Relaxed structures from a DFT study of an O vacancy near the interface of SiO2 on Si0.75Ge0.25(001) strained to Si

They can include metastable forms and reference structures, such as a clean host or a free molecule. Learned potentials proposed many of the starting structures, and made any amorphous part.

A periodic cell (Ge20H6O68Si113), relaxed in HSE06:
207
Lattice="10.8886 0 0 0 10.8886 0 0.5327 0.1803 30.2467" pbc="T T T"
O 2.735 8.099 0.059
O 8.348 2.712 0.25
Si 1.564 6.949 0.436
Si 4.422 4.127 0.635
Si 3.856 9.222 0.566
Si 1.288 1.252 0.715
Si 9.132 9.099 0.738
Si 7.259 1.578 0.773
Si 7.437 7.372 0.774
Si 9.451 3.777 0.882
Si 2.778 5.384 1.813
Si 0.073 8.111 1.888
Si 5.531 8.168 1.913
Si 2.802 10.851 1.945
Si 8.284 5.502 1.98
Si 5.673 2.756 2.055
Si 8.278 10.836 2.091
Si 10.925 2.559 2.19
Si 4.168 6.741 3.235
Si 4.199 1.354 3.289
Si 1.493 4.032 3.302
Si 1.443 9.47 3.293
Si 6.979 4.123 3.408
Si 9.679 6.776 3.358
Si 6.817 9.525 3.371
Si 9.599 1.238 3.526
Si 2.85 8.134 4.635
Si 2.868 2.717 4.683
Ge 0.129 5.381 4.737
Ge 5.5 5.417 4.73
Si 8.272 8.166 4.676
Si 8.3 2.728 4.776
Ge 0.112 10.753 4.81
Ge 5.492 10.884 4.77
Ge 1.503 1.35 6.117
Si 4.168 4.04 6.141
Ge 1.518 6.802 6.115
Ge 6.923 6.816 6.119
Si 4.134 9.471 6.117
Ge 6.912 1.382 6.162
Si 9.651 4.035 6.164
Si 9.583 9.442 6.172
Si 5.531 2.732 7.535
Si 11.003 2.692 7.53
Si 2.852 5.414 7.523
Si 8.287 5.407 7.498
Si 10.982 8.124 7.511
Si 5.526 8.171 7.506
Si 2.831 10.845 7.511
Si 8.277 10.859 7.528
Si 9.621 1.348 8.894
Si 4.167 1.356 8.853
Si 1.497 4.038 8.873
Si 6.935 4.061 8.878
Si 4.187 6.806 8.887
Si 9.631 6.767 8.863
Si 1.459 9.489 8.863
Si 6.899 9.511 8.876
Si 8.281 8.142 10.201
Si 2.868 2.717 10.251
Si 8.285 2.726 10.271
Ge 5.56 5.42 10.269
Ge 10.988 5.381 10.251
Si 2.833 8.179 10.251
Ge 10.981 10.84 10.273
Ge 5.511 10.89 10.253
Si 9.581 9.455 11.626
Ge 1.518 1.352 11.661
Ge 6.877 1.399 11.689
Si 4.204 4.05 11.673
Si 9.637 4.046 11.684
Ge 1.498 6.776 11.657
Ge 6.959 6.817 11.679
Si 4.145 9.549 11.662
Si 11.024 2.706 13.024
Si 2.904 5.419 13.048
Si 10.926 8.098 12.993
Si 5.537 8.224 12.978
Si 8.213 10.804 12.971
Si 5.518 2.77 13.145
Si 8.32 5.418 13.075
Si 2.846 10.888 13.118
Si 9.597 1.276 14.227
Si 1.411 9.424 14.31
Si 1.541 4.046 14.379
Si 4.254 6.877 14.358
Si 6.858 9.515 14.412
Si 4.166 1.406 14.546
Si 6.957 4.128 14.481
Si 9.628 6.796 14.472
Si 10.88 10.746 15.573
Si 8.357 2.641 15.664
Si 2.802 8.152 15.696
Ge 11.082 5.412 15.777
Ge 5.762 5.74 15.832
Si 8.245 8.203 15.784
Si 3.004 2.969 15.921
Ge 5.564 10.908 15.895
O 1.036 0.868 16.326
Si 10.052 3.626 16.932
Si 7.288 1.166 17.132
Si 4.193 4.595 17.062
Si 1.801 6.565 17.103
Si 3.958 9.597 17.104
Si 9.39 9.746 17.061
Si 0.781 2.024 17.429
O 2.29 2.631 17.414
Ge 6.933 7.174 17.508
O 3.011 5.595 17.628
O 8.355 10.904 17.618
H 3.02 10.524 17.792
O 5.015 3.977 18.324
H 9.604 4.013 18.281
O 6.806 2.03 18.43
O 1.081 7.204 18.414
O 9.975 8.954 18.371
Si 5.355 8.577 18.636
O 11.168 1.297 18.78
Si 6.31 3.417 19.099
Si 10.621 7.685 19.15
O 7.534 4.486 19.165
O 9.582 6.431 19.214
Si 8.007 6.031 19.412
O 5.947 9.877 19.468
O 4.818 7.547 19.805
Si 10.912 1.302 20.368
O 5.82 3.132 20.595
O 11.042 8.194 20.624
O 9.331 1.243 20.76
O 0.667 2.656 20.929
O 0.7 10.831 20.944
O 4.652 0.814 21.01
O 7.764 6.317 21.008
Si 5.657 10.445 20.963
O 3.247 2.986 21.276
Si 4.615 7.707 21.409
Si 4.709 2.364 21.47
O 1.61 5.014 21.642
Si 10.942 9.49 21.582
O 7.051 10.939 21.587
O 3.09 7.297 21.738
Si 1.781 3.395 21.822
O 4.957 9.244 21.799
Si 8.604 0.3 21.87
O 9.368 9.763 21.862
O 5.586 6.755 22.272
Si 7.059 6.128 22.461
Si 2.351 6.119 22.558
O 6.964 4.57 22.903
O 5.218 2.533 22.996
O 0.819 9.215 22.965
O 8.757 0.988 23.316
O 1.506 2.899 23.331
O 3.478 5.284 23.363
O 1.353 6.754 23.648
O 7.805 6.914 23.669
Si 6.184 3.509 23.853
H 1.911 3.341 24.08
Si 0.709 8.142 24.159
O 10.066 7.865 24.507
O 7.196 2.584 24.697
Si 8.137 1.274 24.771
O 5.294 4.338 24.92
Si 3.928 5.184 24.898
Si 8.673 7.26 24.992
O 7.281 10.856 25.239
O 4.148 6.649 25.518
O 1.45 8.713 25.454
O 2.708 4.398 25.62
O 9.374 1.614 25.755
O 8.928 5.916 25.871
O 7.99 8.394 25.932
O 5.485 8.889 26.001
Si 6.939 9.594 26.203
H 2.886 10.665 26.178
O 0.799 2.85 26.516
Si 4.593 7.699 26.662
Si 2.184 9.476 26.669
Si 10.197 2.343 26.934
Si 2.083 3.727 26.948
O 3.267 8.405 27.278
O 9.419 3.707 27.357
Si 9.108 5.305 27.363
O 3.201 2.738 27.551
O 5.466 4.145 27.684
O 6.963 10.191 27.713
O 5.421 6.838 27.769
O 1.083 9.936 27.769
O 5.369 1.437 27.987
O 1.767 4.912 28.006
O 10.373 1.203 28.082
O 7.694 5.499 28.122
O 10.319 6.12 28.116
Si 4.647 2.857 28.248
Si 6.103 5.485 28.361
Si 6.137 0.225 28.753
Si 11.025 10.774 28.782
Si 0.745 5.684 29.019
O 9.914 9.765 29.41
O 5.069 10.164 29.523
H 7.7 7.338 29.585
O 7.177 0.941 29.75
O 4.451 3.15 29.827
H 2.404 2.391 30.018
O 11.015 4.551 30.007
O 5.795 5.392 29.957
O 0.978 0.349 30.071

A periodic cell (Ge40H12O137Si226, charge +2), relaxed in HSE06:
415
Lattice="10.8886 10.8886 0 -10.8886 10.8886 0 0.5327 0.1803 30.2467" pbc="T T T"
O -8.059 8.181 0.162
O -2.563 2.701 0.294
O 2.926 8.219 0.335
O -2.547 13.584 0.262
Si -6.938 9.301 0.632
Si -6.399 14.984 0.632
Si 4.383 14.975 0.638
Si 1.672 17.973 0.598
Si -1.768 9.103 0.708
Si 4.057 9.399 0.733
Si -9.568 12.149 0.718
Si 1.267 12.147 0.712
Si -3.432 7.339 0.766
Si -3.614 12.429 0.754
Si 7.24 12.44 0.787
Si -1.432 14.655 0.845
Si -3.403 18.256 0.784
Si -1.72 19.988 0.767
Si -1.469 3.763 0.913
Si 1.927 7.216 1.111
Si -5.298 8.183 1.945
Si 2.825 16.297 1.858
Si 2.938 5.32 1.971
Si -2.57 5.518 2.017
Si 0.04 8.222 2
Si 5.66 8.216 2.003
Si -8.045 10.901 1.985
Si 2.839 10.963 2.001
Si -2.546 16.398 1.986
Si 0.115 19.079 1.975
Si -2.581 10.83 2.1
Si 8.31 10.843 2.106
Si -5.173 13.621 2.065
Si 5.676 13.651 2.063
Si 0.089 2.599 2.179
Si 0.065 13.49 2.185
Si -6.677 6.766 3.264
Si 4.278 6.809 3.329
Si -6.663 12.277 3.328
Si 1.518 14.95 3.325
Si 1.515 4.038 3.375
Si -3.899 4.136 3.419
Si -1.186 6.786 3.417
Si -9.405 9.538 3.352
Si -4.022 9.53 3.403
Si 1.512 9.555 3.36
Si 4.222 12.31 3.361
Si -3.867 15.022 3.401
Si -1.17 17.688 3.385
Si 6.908 9.559 3.462
Si -1.261 12.159 3.515
Si 9.631 12.172 3.519
Si -8.006 8.161 4.665
Si -2.589 8.184 4.731
Si 2.889 8.17 4.694
Si -7.987 13.617 4.745
Si 2.882 13.656 4.738
Si -2.554 19.066 4.74
Si -2.568 2.749 4.787
Ge 0.162 5.405 4.79
Ge 0.126 10.816 4.849
Ge -5.362 10.899 4.786
Ge 5.527 10.919 4.803
Si -2.564 13.628 4.789
Ge -5.307 16.31 4.781
Ge 0.159 16.292 4.764
Ge 5.535 16.336 4.757
Ge 0.139 21.705 4.839
Si -6.72 9.494 6.137
Ge 1.548 17.711 6.139
Si -1.218 4.05 6.187
Ge -3.94 6.829 6.161
Ge 1.551 6.826 6.158
Si -1.268 9.469 6.2
Si 4.178 9.511 6.156
Ge -9.363 12.265 6.17
Ge -3.949 12.285 6.181
Ge 1.533 12.274 6.162
Ge 6.945 12.298 6.194
Si -1.209 14.94 6.175
Si -6.681 14.958 6.171
Si 4.201 14.971 6.173
Ge -3.916 17.728 6.171
Si -1.252 20.367 6.205
Si -2.572 5.421 7.53
Si -5.34 8.195 7.536
Si 0.123 8.152 7.544
Si 5.555 8.193 7.54
Si -8.026 10.857 7.54
Si 2.859 10.868 7.546
Si -2.561 16.301 7.531
Si 0.133 19.038 7.54
Si 0.134 2.721 7.567
Si 2.89 5.436 7.558
Si -2.584 10.879 7.554
Si 8.309 10.879 7.556
Si -5.326 13.637 7.559
Si 0.13 13.608 7.563
Si 5.558 13.649 7.56
Si 2.881 16.332 7.557
Si 1.524 4.062 8.898
Si -1.231 6.787 8.885
Si 4.215 6.832 8.917
Si -3.962 9.529 8.897
Si 1.49 9.508 8.891
Si 6.93 9.531 8.899
Si -6.697 12.266 8.871
Si -1.246 12.257 8.919
Si 4.195 12.272 8.874
Si 9.644 12.258 8.922
Si 1.524 14.949 8.895
Si -3.924 14.963 8.901
Si 6.962 14.967 8.905
Si -1.226 17.678 8.882
Si 4.211 17.722 8.916
Si 1.494 20.392 8.892
Si -2.587 8.156 10.224
Si -2.586 19.043 10.222
Ge 0.127 5.405 10.273
Si 2.854 8.194 10.284
Ge -5.352 10.912 10.27
Ge 0.117 10.859 10.291
Ge 5.536 10.912 10.27
Si -7.999 13.62 10.274
Si -2.585 13.628 10.3
Si 2.889 13.622 10.274
Si 8.304 13.63 10.301
Ge -5.3 16.326 10.287
Ge 0.126 16.291 10.271
Ge 5.585 16.329 10.289
Si 2.856 19.083 10.288
Ge 0.12 21.745 10.29
Si -1.282 9.472 11.637
Si 9.605 9.472 11.635
Si -1.227 4.065 11.697
Ge -3.908 6.829 11.699
Ge 1.518 6.789 11.686
Si -6.72 9.572 11.675
Si 4.168 9.569 11.675
Ge -9.351 12.255 11.678
Ge -3.996 12.305 11.712
Ge 1.539 12.254 11.678
Ge 6.894 12.304 11.712
Si -6.661 14.957 11.682
Si -1.229 14.953 11.697
Si 4.226 14.957 11.683
Ge -3.906 17.716 11.698
Ge 1.516 17.675 11.683
Si 0.152 2.718 13.038
Si 0.051 8.111 13.011
Si -5.337 8.238 12.988
Si 5.552 8.235 12.989
Si -2.654 10.817 12.978
Si 8.234 10.816 12.98
Si 0.15 13.605 13.037
Si 0.048 18.998 13.007
Si -2.549 5.427 13.09
Si 2.923 5.422 13.069
Si -8.025 10.902 13.131
Si 2.863 10.898 13.131
Si -2.549 16.314 13.092
Si 2.917 16.308 13.067
Si -5.357 13.678 13.163
Si 5.53 13.674 13.162
Si -1.273 12.175 14.236
Si 9.612 12.179 14.237
Si 1.431 9.433 14.318
Si 1.424 20.326 14.308
Si 1.559 4.046 14.398
Si 4.266 6.888 14.366
Si -4.008 9.528 14.408
Si 6.879 9.525 14.411
Si 1.553 14.935 14.398
Si 4.258 17.778 14.355
Si -1.247 6.804 14.486
Si -3.91 15.024 14.495
Si 6.976 15.023 14.489
Si -1.246 17.691 14.487
Si -6.713 12.314 14.552
Si 4.174 12.309 14.553
Si 0.011 10.756 15.58
Si 10.898 10.759 15.576
Si 2.817 8.161 15.707
Si -2.507 13.535 15.677
Si 8.376 13.539 15.679
Si 2.806 19.05 15.693
Ge 0.209 5.415 15.788
Ge -5.128 5.747 15.82
Ge 5.77 5.748 15.837
Si -2.631 8.22 15.789
Si 8.259 8.216 15.791
Ge 0.205 16.301 15.795
Si 3.013 2.969 15.949
Ge -5.304 10.922 15.879
Ge 5.582 10.917 15.885
Si 3.005 13.853 15.942
O 1.062 0.891 16.303
O 1.063 11.781 16.301
Si -0.816 3.63 16.948
Si -0.815 14.512 16.957
Si 4.203 4.605 17.076
Si 1.813 6.573 17.108
Si -6.931 9.633 17.068
Si 3.97 9.624 17.096
Si -1.481 9.757 17.074
Si 9.408 9.759 17.067
Si -3.587 12.056 17.124
Si 7.297 12.055 17.126
Si 4.193 15.494 17.057
Si 1.809 17.467 17.107
Si 0.794 2.02 17.433
O 2.304 2.627 17.444
Si 0.798 12.901 17.441
O 2.305 13.513 17.443
Ge -3.977 7.191 17.476
Ge 6.933 7.19 17.497
O 3.022 5.605 17.639
O -2.524 10.909 17.623
O 8.367 10.912 17.621
O 3.018 16.496 17.628
H -7.863 10.564 17.758
H 3.034 10.557 17.779
H -1.255 4.009 18.302
O -5.869 14.878 18.342
H -1.265 14.892 18.307
O 5.013 14.869 18.314
O 1.09 7.213 18.415
O -0.902 8.966 18.389
O -4.081 12.92 18.414
O 6.797 12.908 18.422
O 1.097 18.113 18.419
O -0.901 19.857 18.38
Si -5.576 8.583 18.598
Si 5.353 8.595 18.624
O 0.272 1.253 18.759
O 0.287 12.118 18.762
O -3.351 4.479 19.118
Si -0.268 7.677 19.142
Si -4.565 14.305 19.089
Si 6.31 14.302 19.075
O -3.343 15.376 19.147
Si -0.262 18.577 19.144
O -1.313 6.427 19.167
O -1.298 17.321 19.182
Si -2.894 6.033 19.325
Si -2.876 16.926 19.367
O -4.976 9.858 19.461
O 5.954 9.881 19.475
O -6.202 7.563 19.728
O 4.771 7.572 19.777
Si 0.014 1.285 20.346
Si -0.002 12.134 20.345
O 0.142 8.147 20.635
O -5.037 13.99 20.587
O 5.821 14.019 20.574
O 0.138 19.071 20.631
O -1.59 12.062 20.716
O 9.324 12.133 20.759
O 0.661 2.655 20.872
O -3.187 6.353 20.904
O 0.621 13.504 20.895
Si -5.277 10.409 20.956
Si 5.643 10.449 20.962
O -10.206 10.824 20.957
O 0.673 10.789 20.961
O -6.255 11.688 21.025
O 4.634 11.704 21.007
O -3.14 17.238 20.952
O -7.63 13.884 21.206
O 3.216 13.883 21.181
Si -6.387 7.685 21.333
Si 4.586 7.713 21.381
Si -6.178 13.248 21.441
Si 4.675 13.268 21.418
O 1.613 5.008 21.605
Si 0.023 9.445 21.586
O -3.876 10.874 21.589
O 7.028 10.96 21.603
O 1.541 15.86 21.636
Si 0.03 20.369 21.582
Si 1.788 3.387 21.748
O 3.062 7.311 21.737
O 2.986 18.162 21.707
O -6.004 9.202 21.768
O 4.95 9.24 21.797
O -1.557 9.704 21.847
O 9.341 9.757 21.85
Si -2.319 11.13 21.832
Si 1.749 14.241 21.769
Si 8.589 11.184 21.855
O -5.425 6.672 22.137
O 5.545 6.721 22.212
Si -3.921 6.145 22.325
Si -3.851 17.029 22.392
Si 2.345 6.108 22.532
Si 2.273 16.978 22.54
O -3.922 4.603 22.839
O -3.893 15.469 22.848
O 0.751 9.166 22.995
O -5.699 13.461 22.977
O 5.145 13.489 22.957
O 0.766 20.091 22.984
O 1.527 2.873 23.259
O 3.482 5.277 23.333
O -2.16 11.827 23.276
O 8.747 11.858 23.322
O 1.529 13.692 23.269
O 3.407 16.162 23.357
O -3.227 7.048 23.488
O 1.279 17.611 23.638
O -3.137 17.867 23.582
O 1.351 6.706 23.652
Si -4.679 14.413 23.796
Si 6.148 14.449 23.776
H 2.058 3.254 23.96
H 1.99 14.094 24.007
Si 0.651 8.065 24.158
Si 0.653 19 24.16
O -0.879 7.697 24.465
O -0.872 18.731 24.539
O -3.692 13.458 24.64
O 7.139 13.493 24.624
Si -2.823 12.099 24.709
Si 8.017 12.149 24.714
Si -2.363 7.274 24.814
Si 3.955 5.152 24.853
O -5.526 15.277 24.879
O 5.319 15.31 24.867
Si 3.873 16.016 24.88
Si -2.3 18.147 24.932
O -3.743 10.815 25.136
O 7.161 10.854 25.186
O 2.788 4.218 25.522
O 1.307 8.621 25.509
O 1.402 19.559 25.462
O -2.303 5.806 25.597
O 4.054 6.59 25.56
O 2.751 15.055 25.554
O 3.98 17.464 25.573
O -2.96 8.374 25.844
O -1.619 12.323 25.762
O 9.19 12.529 25.797
O -2.14 16.75 25.75
O 7.91 8.394 25.883
O -5.468 8.814 25.937
O 5.402 8.869 25.992
Si -4.037 9.567 26.125
H -8.052 10.647 26.111
H 2.815 10.58 26.06
Si 6.855 9.584 26.162
O 0.83 2.555 26.281
O 0.707 13.591 26.355
Si -6.384 7.667 26.637
Si 2.113 9.435 26.645
Si -8.739 9.465 26.642
Si 2.073 3.498 26.748
Si 4.52 7.678 26.663
Si -0.641 2.174 26.833
Si 1.993 14.433 26.835
Si -0.771 13.135 26.859
Si -2.123 5.301 27.08
O -1.56 14.515 27.207
Si -1.913 16.102 27.213
O -7.651 8.431 27.287
O 3.199 8.384 27.287
O -1.157 3.786 27.36
O -3.987 10.176 27.632
O 3.013 13.436 27.6
O -7.755 13.54 27.587
O 5.089 15.032 27.631
O 1.403 4.661 27.688
O -5.523 6.825 27.743
O 6.919 10.213 27.661
O -5.578 15.055 27.658
O 5.366 6.846 27.778
O 1.081 9.969 27.775
O 1.614 15.655 27.809
O 1.074 20.852 27.752
O -3.45 5.159 27.907
O -0.93 6.083 27.874
O -0.7 16.92 27.937
O -5.517 12.345 27.991
O 5.323 12.337 27.991
O -3.285 16.3 28.04
O -0.51 1.19 28.086
O -0.548 12.092 28.093
Si -0.047 4.802 28.31
Si -6.292 13.729 28.26
Si 4.458 13.671 28.269
Si 5.869 16.286 28.29
Si -4.859 16.361 28.324
Si -4.73 11.119 28.72
Si 6.158 11.154 28.73
Si 11.044 10.75 28.809
Si 0.123 10.785 28.787
Si 0.585 16.415 28.789
O -0.98 9.745 29.388
O 9.927 9.762 29.431
O -5.772 10.2 29.548
O 1.404 17.606 29.512
H -3.162 7.223 29.583
O 5.152 10.221 29.591
H -3.19 18.218 29.604
O -3.651 11.818 29.69
O 7.231 11.886 29.68
O -0.072 4.477 29.84
O -6.467 14.042 29.839
O 4.367 13.988 29.854
O 0.031 15.352 29.861
O 5.736 16.209 29.898
O -5.097 16.265 29.935
H 2.392 2.391 29.988
H 2.329 13.258 29.966
O 0.931 11.222 30.114
O -9.902 11.252 30.084
